Relaxed surfaces of Ni4Ta2O9 (P-3c1)

Miller indices refer to the conventional cell with roughly a = 5.2 Å, c = 14.2 Å. A slab's termination, or an adsorbate's site, needn't be the most stable one. Unless it was free, the lattice is the bulk crystal's, which may come from another functional.

A (0001) slab with H added as an adsorbate (1 H, 8 Ni, 18 O and 4 Ta atoms, net moment 1 μB), relaxed in RPBE with the first 24 atoms held:
31
Lattice="5.154 0 0 -2.577 4.4635 0 0 0 29.0088" pbc="T T F"
Ni 0 2.976 6.803
O 1.7 0.084 7.273
O 4.232 1.43 7.273
O 1.8 2.95 7.273
Ta 0 0 8.154
Ni 2.577 1.488 8.593
O 3.637 0.008 9.652
O 0.766 1.31 9.652
O 3.328 3.145 9.652
Ni 0 2.976 10.584
Ta 0 0 11.18
O -0.785 1.533 12.047
O 1.641 3.017 12.047
O -0.857 4.376 12.047
Ni 2.577 1.488 13.104
Ni 0 2.976 13.406
O 3.434 0.087 14.463
O 0.936 1.446 14.463
O 3.362 2.93 14.463
Ta 0 0 15.329
Ni 2.577 1.488 15.926
O -0.751 1.318 16.857
O 1.811 3.154 16.857
O -1.06 4.455 16.857
Ni -0.032 2.998 17.759
Ta 2.531 4.308 18.405
O -1.59 2.852 19.042
O 0.944 1.575 19.13
Ni 2.811 1.011 19.402
H 0.569 1.878 19.977
O 1.536 4.369 20

A (0001) slab with H added as an adsorbate (1 H, 8 Ni, 18 O and 4 Ta atoms, net moment 1 μB), relaxed in RPBE with the first 24 atoms held:
31
Lattice="5.154 0 0 -2.577 4.4635 0 0 0 29.0088" pbc="T T F"
Ni 0 2.976 6.803
O 1.7 0.084 7.273
O 4.232 1.43 7.273
O 1.8 2.95 7.273
Ta 0 0 8.154
Ni 2.577 1.488 8.593
O 3.637 0.008 9.652
O 0.766 1.31 9.652
O 3.328 3.145 9.652
Ni 0 2.976 10.584
Ta 0 0 11.18
O -0.785 1.533 12.047
O 1.641 3.017 12.047
O -0.857 4.376 12.047
Ni 2.577 1.488 13.104
Ni 0 2.976 13.406
O 3.434 0.087 14.463
O 0.936 1.446 14.463
O 3.362 2.93 14.463
Ta 0 0 15.329
Ni 2.577 1.488 15.926
O -0.751 1.318 16.857
O 1.811 3.154 16.857
O -1.06 4.455 16.857
Ni -0.175 2.974 17.848
Ta 2.46 4.414 18.379
O 0.64 1.624 19.029
O 0.621 4.439 18.981
Ni 2.613 1.773 19.362
O 2.913 3.507 20.201
H -1.315 3.567 20.501

A (0001) slab with H added as an adsorbate (1 H, 8 Ni, 18 O and 4 Ta atoms, net moment 1 μB), relaxed in RPBE with the first 24 atoms held:
31
Lattice="5.154 0 0 -2.577 4.4635 0 0 0 29.0088" pbc="T T F"
Ni 0 2.976 6.803
O 1.7 0.084 7.273
O 4.232 1.43 7.273
O 1.8 2.95 7.273
Ta 0 0 8.154
Ni 2.577 1.488 8.593
O 3.637 0.008 9.652
O 0.766 1.31 9.652
O 3.328 3.145 9.652
Ni 0 2.976 10.584
Ta 0 0 11.18
O -0.785 1.533 12.047
O 1.641 3.017 12.047
O -0.857 4.376 12.047
Ni 2.577 1.488 13.104
Ni 0 2.976 13.406
O 3.434 0.087 14.463
O 0.936 1.446 14.463
O 3.362 2.93 14.463
Ta 0 0 15.329
Ni 2.577 1.488 15.926
O -0.751 1.318 16.857
O 1.811 3.154 16.857
O -1.06 4.455 16.857
Ni -0.012 2.96 17.93
Ta -2.551 4.425 18.354
O 0.757 1.544 19.213
O 3.426 2.921 19.162
O 0.904 4.379 19.24
Ni 2.487 1.344 19.852
H 1.941 0.415 20.805

A (0001) slab (8 Ni, 18 O and 4 Ta atoms), relaxed in RPBE with the first 24 atoms held:
30
Lattice="5.154 0 0 -2.577 4.4635 0 0 0 29.0088" pbc="T T F"
Ni 0 2.976 6.803
O 1.7 0.084 7.273
O 4.232 1.43 7.273
O 1.8 2.95 7.273
Ta 0 0 8.154
Ni 2.577 1.488 8.593
O 3.637 0.008 9.652
O 0.766 1.31 9.652
O 3.328 3.145 9.652
Ni 0 2.976 10.584
Ta 0 0 11.18
O -0.785 1.533 12.047
O 1.641 3.017 12.047
O -0.857 4.376 12.047
Ni 2.577 1.488 13.104
Ni 0 2.976 13.406
O 3.434 0.087 14.463
O 0.936 1.446 14.463
O 3.362 2.93 14.463
Ta 0 0 15.329
Ni 2.577 1.488 15.926
O -0.751 1.318 16.857
O 1.811 3.154 16.857
O -1.06 4.455 16.857
Ni -0.001 2.975 17.916
Ta 2.576 4.462 18.355
O 0.776 1.513 19.236
O -1.656 3.032 19.237
O 0.877 4.378 19.241
Ni 2.574 1.487 19.708
